Relaxed crystal structures

LuOsPd (P63/mmc), relaxed in r2SCAN:
{"group": "P6_3/mmc", "cell": {"a": 4.728, "c": 5.346}, "sites": [["Lu", "2c", "1/3", "2/3", 0.25], ["Os", "2a", 0, 0, 0], ["Pd", "2d", "1/3", "2/3", 0.75]]}

LuOsPd (Imma), relaxed in r2SCAN:
{"group": "Imma", "cell": {"a": 5.301, "b": 5.009, "c": 7.977}, "sites": [["Lu", "4e", 0, 0.25, 0.6321], ["Os", "4a", 0, 0, 0], ["Pd", "4c", 0.25, 0.25, 0.25]]}

LuOsPd (P3m1), relaxed in r2SCAN:
{"group": "P3m1", "cell": {"a": 5.284, "c": 8.746}, "sites": [["Lu", "1b", "1/3", "2/3", 0.06], ["Lu", "1b", "1/3", "2/3", 0.4214], ["Lu", "1c", "2/3", "1/3", 0.5579], ["Lu", "1c", "2/3", "1/3", 0.933], ["Os", "1a", 0, 0, 0.0059], ["Pd", "1a", 0, 0, 0.4943], ["Os", "3d", 0.8275, 0.1725, 0.2429], ["Pd", "3d", 0.1679, 0.8321, 0.7514]]}

LuOsPd (Pnma), relaxed in r2SCAN:
{"group": "Pnma", "cell": {"a": 5.626, "b": 4.469, "c": 8.634}, "sites": [["Lu", "4c", 0.0992, 0.25, 0.6398], ["Os", "4c", 0.0857, 0.25, -0.0128], ["Pd", "4c", 0.7299, 0.25, 0.1922]]}

LuPd2 (Fd-3m), relaxed in r2SCAN:
{"group": "Fd-3m", "origin": 2, "cell": {"a": 7.562}, "sites": [["Lu", "8b", 0.375, 0.375, 0.375], ["Pd", "16c", 0, 0, 0]]}

LuOsPd (P3), relaxed in r2SCAN:
{"group": "P3", "cell": {"a": 4.755, "c": 25.146}, "sites": [["Os", "3d", 0.3378, 0.0038, 0], ["Os", "3d", 0.6673, 0.0001, 0.0831], ["Os", "3d", 0.3395, -0.0039, 0.1668], ["Lu", "1a", 0, 0, 0.2585], ["Pd", "1b", "1/3", "2/3", 0.2649], ["Lu", "1c", "2/3", "1/3", 0.3248], ["Pd", "1a", 0, 0, 0.3745], ["Lu", "1b", "1/3", "2/3", 0.4026], ["Pd", "1c", "2/3", "1/3", 0.4451], ["Lu", "1a", 0, 0, 0.4864], ["Pd", "1b", "1/3", "2/3", 0.5242], ["Lu", "1c", "2/3", "1/3", 0.5654], ["Pd", "1a", 0, 0, 0.605], ["Lu", "1b", "1/3", "2/3", 0.6454], ["Pd", "1c", "2/3", "1/3", 0.6835], ["Lu", "1a", 0, 0, 0.7251], ["Pd", "1b", "1/3", "2/3", 0.7668], ["Lu", "1c", "2/3", "1/3", 0.8025], ["Pd", "1a", 0, 0, 0.841], ["Lu", "1b", "1/3", "2/3", 0.8944], ["Pd", "1c", "2/3", "1/3", 0.9091]]}

LuOsPd (P3m1), relaxed in r2SCAN:
{"group": "P3m1", "cell": {"a": 5.289, "c": 52.335}, "sites": [["Os", "1b", "1/3", "2/3", 0], ["Os", "1b", "1/3", "2/3", 0.0809], ["Os", "1b", "1/3", "2/3", 0.1627], ["Os", "1b", "1/3", "2/3", 0.245], ["Os", "1b", "1/3", "2/3", 0.327], ["Os", "1b", "1/3", "2/3", 0.4095], ["Os", "3d", 0.5068, 0.4932, 0.0392], ["Os", "3d", 0.1595, 0.8405, 0.1216], ["Os", "3d", 0.5068, 0.4932, 0.2039], ["Os", "3d", 0.1597, 0.8403, 0.2861], ["Os", "3d", 0.5063, 0.4937, 0.3685], ["Os", "3d", 0.1611, 0.8389, 0.4511], ["Pd", "1b", "1/3", "2/3", 0.4929], ["Pd", "1c", "2/3", "1/3", 0.5775], ["Pd", "1a", 0, 0, 0.6618], ["Pd", "1b", "1/3", "2/3", 0.7461], ["Pd", "1c", "2/3", "1/3", 0.8303], ["Pd", "1a", 0, 0, 0.9145], ["Pd", "3d", 0.4997, 0.5003, 0.5355], ["Pd", "3d", 0.8334, 0.1666, 0.6197], ["Pd", "3d", 0.1666, 0.8334, 0.7039], ["Pd", "3d", 0.5, 0.5, 0.7882], ["Pd", "3d", 0.8334, 0.1666, 0.8724], ["Pd", "3d", 0.1669, 0.8331, 0.9571], ["Lu", "1a", 0, 0, 0.0081], ["Lu", "1a", 0, 0, 0.0692], ["Lu", "1c", "2/3", "1/3", 0.0913], ["Lu", "1c", "2/3", "1/3", 0.1518], ["Lu", "1a", 0, 0, 0.1736], ["Lu", "1a", 0, 0, 0.2342], ["Lu", "1c", "2/3", "1/3", 0.2559], ["Lu", "1c", "2/3", "1/3", 0.3166], ["Lu", "1a", 0, 0, 0.3383], ["Lu", "1a", 0, 0, 0.399], ["Lu", "1c", "2/3", "1/3", 0.4208], ["Lu", "1c", "2/3", "1/3", 0.4815], ["Lu", "1a", 0, 0, 0.5042], ["Lu", "1a", 0, 0, 0.5669], ["Lu", "1b", "1/3", "2/3", 0.5885], ["Lu", "1b", "1/3", "2/3", 0.6509], ["Lu", "1c", "2/3", "1/3", 0.6726], ["Lu", "1c", "2/3", "1/3", 0.7352], ["Lu", "1a", 0, 0, 0.7568], ["Lu", "1a", 0, 0, 0.8192], ["Lu", "1b", "1/3", "2/3", 0.841], ["Lu", "1b", "1/3", "2/3", 0.9034], ["Lu", "1c", "2/3", "1/3", 0.9249], ["Lu", "1c", "2/3", "1/3", 0.9873]]}

LuOsPd (P1), relaxed in r2SCAN:
{"group": "P1", "cell": {"a": 5.281, "b": 5.281, "c": 52.422, "alpha": 90.11, "beta": 89.9, "gamma": 119.89}, "sites": [["Os", "1a", 0.3333, 0.6667, 0], ["Os", "1a", 0.3323, 0.6673, 0.0811], ["Os", "1a", 0.3307, 0.6681, 0.1628], ["Os", "1a", 0.3293, 0.6688, 0.2449], ["Os", "1a", 0.3284, 0.6695, 0.327], ["Os", "1a", 0.3281, 0.671, 0.4096], ["Os", "1a", 0.5054, 0.4933, 0.0393], ["Os", "1a", 0.5053, 0.0127, 0.0393], ["Os", "1a", 0.9853, 0.493, 0.0393], ["Os", "1a", 0.1578, 0.8414, 0.1217], ["Os", "1a", 0.1575, 0.3199, 0.1217], ["Os", "1a", 0.6791, 0.8415, 0.1216], ["Os", "1a", 0.5038, 0.4948, 0.2039], ["Os", "1a", 0.5039, 0.0155, 0.2039], ["Os", "1a", 0.9834, 0.4949, 0.2039], ["Os", "1a", 0.1557, 0.8428, 0.2861], ["Os", "1a", 0.1557, 0.3225, 0.2861], ["Os", "1a", 0.6764, 0.8431, 0.2861], ["Os", "1a", 0.5012, 0.4979, 0.3685], ["Os", "1a", 0.5014, 0.0165, 0.3685], ["Os", "1a", 0.9829, 0.4978, 0.3685], ["Os", "1a", 0.1553, 0.8443, 0.4511], ["Os", "1a", 0.1553, 0.328, 0.4511], ["Os", "1a", 0.6714, 0.8451, 0.4511], ["Pd", "1a", 0.3279, 0.6723, 0.493], ["Pd", "1a", 0.6576, 0.3332, 0.5778], ["Pd", "1a", 0.9884, 0.9972, 0.662], ["Pd", "1a", 0.3235, 0.6627, 0.7461], ["Pd", "1a", 0.6577, 0.3268, 0.8303], ["Pd", "1a", 0.9936, 0.9949, 0.9142], ["Pd", "1a", 0.5323, 0.5561, 0.5366], ["Pd", "1a", 0.4644, 0.0213, 0.5345], ["Pd", "1a", -0.0011, 0.4872, 0.5359], ["Pd", "1a", 0.898, 0.2507, 0.6206], ["Pd", "1a", 0.8266, 0.7168, 0.6166], ["Pd", "1a", 0.3637, 0.1793, 0.6225], ["Pd", "1a", 0.2375, 0.9129, 0.7041], ["Pd", "1a", 0.1708, 0.3807, 0.7009], ["Pd", "1a", 0.7054, 0.8463, 0.7071], ["Pd", "1a", 0.574, 0.5754, 0.7881], ["Pd", "1a", 0.509, 0.0442, 0.7851], ["Pd", "1a", 0.0425, 0.5105, 0.7915], ["Pd", "1a", 0.9144, 0.24, 0.8717], ["Pd", "1a", 0.8441, 0.7067, 0.8694], ["Pd", "1a", 0.381, 0.1697, 0.8759], ["Pd", "1a", 0.1599, 0.823, 0.9569], ["Pd", "1a", 0.1862, 0.3359, 0.9568], ["Pd", "1a", 0.6725, 0.8488, 0.9576], ["Lu", "1a", 0.0006, 0.0004, 0.0083], ["Lu", "1a", -0.0013, 0.0001, 0.0693], ["Lu", "1a", 0.6652, 0.3341, 0.0913], ["Lu", "1a", 0.6642, 0.3347, 0.1519], ["Lu", "1a", -0.0026, 0.0014, 0.1737], ["Lu", "1a", -0.0036, 0.002, 0.2342], ["Lu", "1a", 0.6626, 0.3357, 0.2559], ["Lu", "1a", 0.662, 0.3363, 0.3165], ["Lu", "1a", -0.0047, 0.0032, 0.3383], ["Lu", "1a", -0.005, 0.0043, 0.3989], ["Lu", "1a", 0.6612, 0.3381, 0.4207], ["Lu", "1a", 0.6605, 0.3418, 0.4813], ["Lu", "1a", -0.006, 0.0109, 0.5038], ["Lu", "1a", 0.0039, 0.0251, 0.5664], ["Lu", "1a", 0.3414, 0.6957, 0.5882], ["Lu", "1a", 0.3553, 0.7019, 0.6509], ["Lu", "1a", 0.6889, 0.3682, 0.6726], ["Lu", "1a", 0.6928, 0.3649, 0.7353], ["Lu", "1a", 0.0263, 0.0316, 0.7569], ["Lu", "1a", 0.0305, 0.0289, 0.8195], ["Lu", "1a", 0.3647, 0.696, 0.8413], ["Lu", "1a", 0.3555, 0.6799, 0.9043], ["Lu", "1a", 0.6831, 0.3414, 0.9257], ["Lu", "1a", 0.6681, 0.3342, 0.9877]]}

LuOsPd (P1), relaxed in r2SCAN:
{"group": "P1", "cell": {"a": 5.191, "b": 5.181, "c": 25.223, "alpha": 93.88, "beta": 87.45, "gamma": 119.91}, "sites": [["Os", "1a", 0.506, 0.494, 0], ["Os", "1a", 0.4973, -0.0147, 0.0021], ["Os", "1a", 0.9828, 0.4867, 0.0012], ["Os", "1a", 0.3255, 0.699, 0.0901], ["Os", "1a", 0.1493, 0.8884, 0.1762], ["Os", "1a", 0.1473, 0.3741, 0.1766], ["Os", "1a", 0.6643, 0.8902, 0.1766], ["Os", "1a", 0.3131, 0.7447, 0.2645], ["Os", "1a", 0.4829, 0.5951, 0.3517], ["Os", "1a", 0.4757, 0.104, 0.3518], ["Os", "1a", 0.9715, 0.6002, 0.3522], ["Lu", "1a", 0.9961, 0.0207, 0.0627], ["Lu", "1a", 0.6578, 0.369, 0.111], ["Lu", "1a", 0.6484, 0.4034, 0.2404], ["Lu", "1a", 0.9791, 0.0845, 0.2868], ["Lu", "1a", 0.9659, 0.1223, 0.414], ["Lu", "1a", 0.6257, 0.4591, 0.4581], ["Lu", "1a", 0.1001, 0.9221, 0.5452], ["Lu", "1a", 0.6276, 0.4841, 0.6335], ["Lu", "1a", 0.0703, 0.9652, 0.7268], ["Lu", "1a", 0.6275, 0.5569, 0.82], ["Lu", "1a", 0.0212, 0.9874, 0.9295], ["Pd", "1a", 0.3001, 0.7996, 0.4447], ["Pd", "1a", 0.3211, 0.5275, 0.5423], ["Pd", "1a", 0.7134, 0.1419, 0.5317], ["Pd", "1a", 1.0046, 0.2206, 0.6345], ["Pd", "1a", 0.3622, 0.8706, 0.6361], ["Pd", "1a", 0.346, 0.5864, 0.7281], ["Pd", "1a", 0.6925, 0.2403, 0.7282], ["Pd", "1a", 0.994, 0.2567, 0.8211], ["Pd", "1a", 0.324, 0.9186, 0.8213], ["Pd", "1a", 0.3262, 0.6336, 0.9102], ["Pd", "1a", 0.6686, 0.2855, 0.9075]]}

LuOsPd (P1), relaxed in r2SCAN:
{"group": "P1", "cell": {"a": 5.185, "b": 5.185, "c": 52.578, "alpha": 89.1, "beta": 88.7, "gamma": 119.98}, "sites": [["Os", "1a", 0.161, 0.839, 0], ["Os", "1a", 0.1539, 0.3165, 0.0005], ["Os", "1a", 0.6514, 0.8298, 0.0011], ["Os", "1a", 0.469, 0.4651, 0.0844], ["Os", "1a", 0.4711, 0.9813, 0.0845], ["Os", "1a", 0.9535, 0.4633, 0.0846], ["Os", "1a", 0.0911, 0.7758, 0.1687], ["Os", "1a", 0.0913, 0.2617, 0.1687], ["Os", "1a", 0.6058, 0.776, 0.1687], ["Os", "1a", 0.3984, 0.4018, 0.253], ["Os", "1a", 0.3988, 0.9163, 0.253], ["Os", "1a", 0.8841, 0.4016, 0.253], ["Os", "1a", 0.021, 0.7144, 0.3373], ["Os", "1a", 0.0212, 0.2007, 0.3373], ["Os", "1a", 0.5342, 0.7137, 0.3373], ["Os", "1a", 0.3329, 0.3399, 0.4212], ["Os", "1a", 0.3276, 0.8491, 0.4212], ["Os", "1a", 0.8217, 0.3432, 0.4215], ["Os", "1a", 0.3222, 0.651, 0.0433], ["Os", "1a", 0.2793, 0.618, 0.1266], ["Os", "1a", 0.2447, 0.5879, 0.2108], ["Os", "1a", 0.2103, 0.557, 0.295], ["Os", "1a", 0.1762, 0.528, 0.3794], ["Lu", "1a", 0.6574, 0.3238, 0.03], ["Lu", "1a", 0.9818, 0.9812, 0.0532], ["Lu", "1a", 0.9511, 0.9568, 0.1154], ["Lu", "1a", 0.6086, 0.2818, 0.1377], ["Lu", "1a", 0.5829, 0.2593, 0.1997], ["Lu", "1a", 0.9068, 0.9176, 0.222], ["Lu", "1a", 0.8813, 0.8949, 0.284], ["Lu", "1a", 0.5385, 0.2203, 0.3062], ["Lu", "1a", 0.5138, 0.1988, 0.368], ["Lu", "1a", 0.8386, 0.8579, 0.3901], ["Lu", "1a", 0.8088, 0.837, 0.451], ["Lu", "1a", 0.4631, 0.1539, 0.4722], ["Lu", "1a", 0.9269, 0.5763, 0.514], ["Lu", "1a", 0.4419, 0.095, 0.5562], ["Lu", "1a", 0.8687, 0.5293, 0.6015], ["Lu", "1a", 0.405, 0.0669, 0.6464], ["Lu", "1a", 0.8368, 0.5, 0.6909], ["Lu", "1a", 0.3713, 0.0355, 0.7356], ["Lu", "1a", 0.8018, 0.4676, 0.7803], ["Lu", "1a", 0.3366, 1.0042, 0.8251], ["Lu", "1a", 0.7704, 0.4387, 0.8692], ["Lu", "1a", 0.3131, 0.9824, 0.9137], ["Lu", "1a", 0.6894, 0.3613, 0.9663], ["Pd", "1a", 0.1392, 0.5003, 0.4658], ["Pd", "1a", 0.1475, 0.1828, 0.5127], ["Pd", "1a", 0.5419, 0.8013, 0.5073], ["Pd", "1a", 0.818, 0.8307, 0.5569], ["Pd", "1a", 0.1724, 0.479, 0.5578], ["Pd", "1a", 0.1531, 0.1534, 0.6016], ["Pd", "1a", 0.4941, 0.8089, 0.6016], ["Pd", "1a", 0.784, 0.7956, 0.6462], ["Pd", "1a", 0.1303, 0.445, 0.6462], ["Pd", "1a", 0.11, 0.1214, 0.691], ["Pd", "1a", 0.4579, 0.7718, 0.691], ["Pd", "1a", 0.7494, 0.7619, 0.7357], ["Pd", "1a", 0.0971, 0.4137, 0.7357], ["Pd", "1a", 0.0783, 0.0901, 0.7803], ["Pd", "1a", 0.4242, 0.7428, 0.7803], ["Pd", "1a", 0.7159, 0.7329, 0.8249], ["Pd", "1a", 0.0637, 0.3827, 0.8248], ["Pd", "1a", 0.0389, 0.0575, 0.8698], ["Pd", "1a", 0.3884, 0.7041, 0.8697], ["Pd", "1a", 0.6741, 0.6793, 0.9144], ["Pd", "1a", 0.0099, 0.3474, 0.9145], ["Pd", "1a", -0.0014, 0.0112, 0.9557], ["Pd", "1a", 0.3461, 0.6705, 0.957]]}

LuOsPd (P1), relaxed in r2SCAN:
{"group": "P1", "cell": {"a": 5.241, "b": 5.232, "c": 29.148, "alpha": 88.27, "beta": 87.91, "gamma": 119.6}, "sites": [["Os", "1a", 0.506, 0.494, 0], ["Os", "1a", 0.5053, 0.0131, 0.0002], ["Os", "1a", 0.9874, 0.4937, 0.0002], ["Os", "1a", 0.1016, 0.7855, 0.15], ["Os", "1a", 0.1001, 0.2662, 0.15], ["Os", "1a", 0.6216, 0.7877, 0.15], ["Os", "1a", 0.3926, 0.3831, 0.301], ["Os", "1a", 0.3923, 0.8985, 0.2998], ["Os", "1a", 0.877, 0.3836, 0.2999], ["Os", "1a", 0.3007, 0.6393, 0.0758], ["Os", "1a", 0.2456, 0.5884, 0.2241], ["Os", "1a", 0.1969, 0.5308, 0.3734], ["Os", "1a", 0.3569, 0.6915, 0.9292], ["Lu", "1a", 0.9771, 0.9806, 0.0547], ["Lu", "1a", 0.6273, 0.3, 0.0949], ["Lu", "1a", 0.5856, 0.261, 0.2053], ["Lu", "1a", 0.9047, 0.9121, 0.2451], ["Lu", "1a", 0.871, 0.8685, 0.3554], ["Lu", "1a", 0.521, 0.1811, 0.3928], ["Lu", "1a", 0.9818, 0.6293, 0.4623], ["Lu", "1a", 0.4449, 0.1068, 0.5352], ["Lu", "1a", 0.8591, 0.5211, 0.6168], ["Lu", "1a", 0.3821, 0.048, 0.6958], ["Lu", "1a", 0.7718, 0.4366, 0.7847], ["Lu", "1a", 0.6997, 0.3655, 0.9042], ["Lu", "1a", 0.0196, 0.0188, 0.9443], ["Pd", "1a", 0.057, 0.1677, 0.454], ["Pd", "1a", 0.5242, 0.7049, 0.4518], ["Pd", "1a", 0.812, 0.8302, 0.5385], ["Pd", "1a", 0.1712, 0.4742, 0.539], ["Pd", "1a", 0.1272, 0.1357, 0.6172], ["Pd", "1a", 0.4724, 0.7853, 0.6172], ["Pd", "1a", 0.7539, 0.7561, 0.6973], ["Pd", "1a", 0.0829, 0.4179, 0.6979], ["Pd", "1a", 0.0794, 0.0817, 0.7724], ["Pd", "1a", 0.4183, 0.7416, 0.7726], ["Pd", "1a", 0.1907, 0.8559, 0.8524], ["Pd", "1a", 0.241, 0.3782, 0.8534], ["Pd", "1a", 0.7167, 0.9055, 0.8529]]}

LuPd2 (P6422), relaxed in r2SCAN:
{"group": "P6_422", "cell": {"a": 5.084, "c": 7.173}, "sites": [["Lu", "3c", 0.5, 0, 0], ["Pd", "6i", 0.1684, 0.3368, 0]]}

LuOsPd (P1), relaxed in r2SCAN:
{"group": "P1", "cell": {"a": 5.189, "b": 5.19, "c": 56.913, "alpha": 87.46, "beta": 92.4, "gamma": 119.9}, "sites": [["Os", "1a", 0.161, 0.839, 0], ["Os", "1a", 0.1616, 0.3232, 0.0002], ["Os", "1a", 0.6761, 0.8387, 0.0002], ["Os", "1a", 0.5285, 0.4686, 0.078], ["Os", "1a", 0.5287, 0.9831, 0.078], ["Os", "1a", 0.0129, 0.4678, 0.078], ["Os", "1a", 0.2082, 0.7854, 0.1558], ["Os", "1a", 0.2078, 0.2707, 0.1558], ["Os", "1a", 0.7225, 0.7855, 0.1558], ["Os", "1a", 0.5733, 0.4159, 0.2336], ["Os", "1a", 0.5739, 0.9306, 0.2336], ["Os", "1a", 0.0589, 0.4156, 0.2336], ["Os", "1a", 0.2532, 0.7321, 0.3114], ["Os", "1a", 0.2526, 0.2171, 0.3114], ["Os", "1a", 0.7675, 0.7324, 0.3114], ["Os", "1a", 0.6192, 0.362, 0.3896], ["Os", "1a", 0.6191, 0.8746, 0.3892], ["Os", "1a", 0.1077, 0.3622, 0.3892], ["Os", "1a", 0.3478, 0.654, 0.0393], ["Os", "1a", 0.369, 0.6277, 0.1169], ["Os", "1a", 0.3915, 0.601, 0.1947], ["Os", "1a", 0.4144, 0.575, 0.2724], ["Os", "1a", 0.4371, 0.5509, 0.3501], ["Os", "1a", 0.4689, 0.5244, 0.4278], ["Os", "1a", 0.3245, 0.6822, 0.9628], ["Lu", "1a", 0.6761, 0.3231, 0.0287], ["Lu", "1a", 0.0161, 0.983, 0.0494], ["Lu", "1a", 0.0323, 0.9639, 0.1067], ["Lu", "1a", 0.7048, 0.2907, 0.1271], ["Lu", "1a", 0.7214, 0.2711, 0.1845], ["Lu", "1a", 0.0607, 0.9304, 0.2049], ["Lu", "1a", 0.0774, 0.9109, 0.2622], ["Lu", "1a", 0.75, 0.2375, 0.2827], ["Lu", "1a", 0.7658, 0.2188, 0.3401], ["Lu", "1a", 0.1044, 0.8775, 0.3607], ["Lu", "1a", 0.1291, 0.8583, 0.418], ["Lu", "1a", 0.7956, 0.1743, 0.4362], ["Lu", "1a", 0.2757, 0.6008, 0.4729], ["Lu", "1a", 0.8054, 0.1168, 0.5113], ["Lu", "1a", 0.2882, 0.1124, 0.5543], ["Lu", "1a", 0.2891, 0.5835, 0.5952], ["Lu", "1a", 0.8022, 0.0625, 0.6368], ["Lu", "1a", 0.3209, 0.0513, 0.6781], ["Lu", "1a", 0.3338, 0.5448, 0.7195], ["Lu", "1a", 0.8394, 0.0297, 0.7608], ["Lu", "1a", 0.3435, 0.0037, 0.8025], ["Lu", "1a", 0.363, 0.4719, 0.8432], ["Lu", "1a", 0.9551, 0.0229, 0.8893], ["Lu", "1a", 0.9876, 0.0211, 0.9508], ["Lu", "1a", 0.6595, 0.3459, 0.9715], ["Pd", "1a", 0.4482, 0.1876, 0.4715], ["Pd", "1a", 0.8622, 0.7865, 0.4683], ["Pd", "1a", 0.1648, 0.8019, 0.5133], ["Pd", "1a", 0.501, 0.4651, 0.5141], ["Pd", "1a", 0.6151, 0.7907, 0.5541], ["Pd", "1a", -0.0515, 0.4425, 0.5533], ["Pd", "1a", 0.6267, 0.2443, 0.5953], ["Pd", "1a", -0.0389, 0.9193, 0.5955], ["Pd", "1a", 0.137, 0.7299, 0.6369], ["Pd", "1a", 0.4614, 0.3929, 0.6364], ["Pd", "1a", 0.6524, 0.7158, 0.678], ["Pd", "1a", -0.0094, 0.3787, 0.6783], ["Pd", "1a", 0.6643, 0.2116, 0.7195], ["Pd", "1a", 0.0026, 0.8867, 0.7193], ["Pd", "1a", 0.1764, 0.6972, 0.7606], ["Pd", "1a", 0.4996, 0.3578, 0.7612], ["Pd", "1a", 0.6777, 0.6842, 0.802], ["Pd", "1a", 0.0117, 0.3439, 0.802], ["Pd", "1a", 0.6921, 0.1107, 0.8435], ["Pd", "1a", 0.0227, 0.8042, 0.8441], ["Pd", "1a", 0.3039, 0.719, 0.8824], ["Pd", "1a", 0.6363, 0.3715, 0.882], ["Pd", "1a", 0.5139, 0.5623, 0.9235], ["Pd", "1a", 0.4533, 0.0348, 0.9241], ["Pd", "1a", 0.9819, 0.5029, 0.9236]]}

LuOsPd (P-1), relaxed in r2SCAN:
{"group": "P-1", "cell": {"a": 5.313, "b": 8.638, "c": 18.601, "alpha": 87.53, "beta": 89.06, "gamma": 90.06}, "sites": [["Lu", "2i", 0.1955, 0.4627, 0.4103], ["Lu", "2i", 0.2356, 0.5471, 0.2049], ["Lu", "2i", 0.2398, 0.9181, 0.201], ["Lu", "2i", 0.2456, 0.1227, 0.5409], ["Lu", "2i", 0.2474, 0.0641, 0.0407], ["Lu", "2i", 0.2471, 0.4303, 0.0416], ["Lu", "2i", 0.2637, 0.9698, 0.7168], ["Lu", "2i", 0.2731, 0.5946, 0.7119], ["Os", "2i", 0.0047, 0.742, 0.0815], ["Os", "2i", 0.0046, 0.7642, 0.835], ["Os", "2i", 0.2326, 0.2309, 0.2802], ["Os", "2i", 0.2534, 0.7538, 0.9621], ["Os", "2i", 0.2574, 0.0098, 0.8816], ["Os", "2i", 0.2585, 0.5124, 0.8821], ["Os", "2i", 0.4823, 0.2359, 0.1651], ["Os", "2i", 0.4884, 0.7417, 0.0821], ["Pd", "2i", 0.0289, 0.8181, 0.5918], ["Pd", "2i", 0.0351, 0.29, 0.663], ["Pd", "2i", 0.2477, 0.9617, 0.3548], ["Pd", "2i", 0.2569, 0.2705, 0.7906], ["Pd", "2i", 0.259, 0.749, 0.4673], ["Pd", "2i", 0.3081, 0.4803, 0.5604], ["Pd", "2i", 0.4695, 0.6969, 0.3297], ["Pd", "2i", 0.4893, 0.201, 0.4075]]}
